Relaxed crystal structures

CdAl2S4 (P-42c), relaxed in r2SCAN:
{"group": "P-42c", "cell": {"a": 5.56, "c": 10.335}, "sites": [["Cd", "2e", 0, 0, 0], ["Al", "2f", 0.5, 0.5, 0], ["Al", "2d", 0, 0.5, 0.25], ["S", "8n", 0.2598, 0.2759, 0.1323]]}

Sr2SiS4 (Fd-3m), relaxed in r2SCAN:
{"group": "Fd-3m", "origin": 2, "cell": {"a": 11.223}, "sites": [["Si", "8a", 0.125, 0.125, 0.125], ["Sr", "16d", 0.5, 0.5, 0.5], ["S", "32e", 0.2361, 0.2361, 0.2361]]}

BeIn2S4 (I-42m), relaxed in r2SCAN:
{"group": "I-42m", "cell": {"a": 5.631, "c": 10.081}, "sites": [["Be", "2a", 0, 0, 0], ["In", "4d", 0, 0.5, 0.25], ["S", "8i", 0.2305, 0.2305, 0.1046]]}

Li2WS4 (I-42m), relaxed in r2SCAN:
{"group": "I-42m", "cell": {"a": 5.807, "c": 10.265}, "sites": [["W", "2a", 0, 0, 0], ["Li", "4d", 0, 0.5, 0.25], ["S", "8i", 0.2224, 0.2224, 0.1186]]}
